Relaxed point defects in Tl4SeCl2 (I-42d)

Each is one defect in a periodic cell, named by the atoms that it adds and removes. Nearby atoms may have rearranged, and its site needn't be the most stable one. Unless it was free, the lattice is the bulk crystal's, which may come from another functional.

S in place of one Cl atom (Cl15SSe8Tl32, charge +1), relaxed in r2SCAN+rVV10:
56
Lattice="-9.3299 9.3299 0 9.3299 9.3299 0 0 9.3299 -9.6657" pbc="T T T"
Se -0.053 18.638 -9.584
Se 9.295 18.575 -9.576
S 3.291 12.605 -9.289
Tl -6.364 18.25 -9.207
Tl 6.317 19.186 -9.155
Tl 2.929 18.035 -9.12
Tl -2.986 19.311 -9.127
Cl 5.939 16.203 -8.536
Cl -3.263 16.354 -8.506
Cl 3.332 20.919 -8.37
Tl -3.005 13.352 -7.779
Tl -6.324 14.73 -7.814
Tl -2.978 22.666 -7.754
Tl 3.015 14.893 -7.259
Se -0.074 14.11 -7.172
Se 0.063 23.368 -7.17
Tl 0.758 11.211 -6.898
Tl -0.739 7.701 -6.74
Tl -0.645 17.063 -6.644
Tl 0.602 20.4 -6.63
Cl -2.187 10.673 -6.072
Cl -7.08 17.384 -6.063
Cl -2.348 19.995 -5.998
Cl 2.335 17.583 -5.905
Tl -5.231 11.101 -5.464
Tl -4.061 17.058 -5.488
Tl 3.99 11.021 -5.388
Tl 5.359 17.018 -5.187
Se -4.661 14.156 -5.076
Se 4.569 13.962 -4.665
Tl -1.676 13.377 -4.418
Tl -7.68 14.674 -4.411
Tl 7.577 13.354 -4.303
Tl 1.605 14.61 -4.096
Cl 1.253 11.54 -3.716
Cl -1.357 6.93 -3.558
Cl -7.895 11.722 -3.604
Cl -1.357 16.351 -3.586
Tl 1.671 8.649 -2.972
Tl -1.756 19.294 -2.968
Tl -1.644 9.889 -2.859
Tl 1.656 18.084 -2.903
Se 4.588 9.343 -2.567
Se -4.63 9.057 -2.384
Tl -4.869 12.071 -2.358
Tl -3.931 15.653 -2.101
Tl 3.857 12.268 -1.891
Tl -3.999 6.178 -1.815
Cl 6.754 12.53 -1.237
Cl 2.33 15.459 -1.151
Cl -2.176 12.656 -1.108
Tl 0.346 2.829 -0.677
Cl 2.734 4.975 -0.709
Tl -0.651 15.638 -0.466
Tl -0.638 6.289 -0.379
Tl 0.707 12.297 -0.405
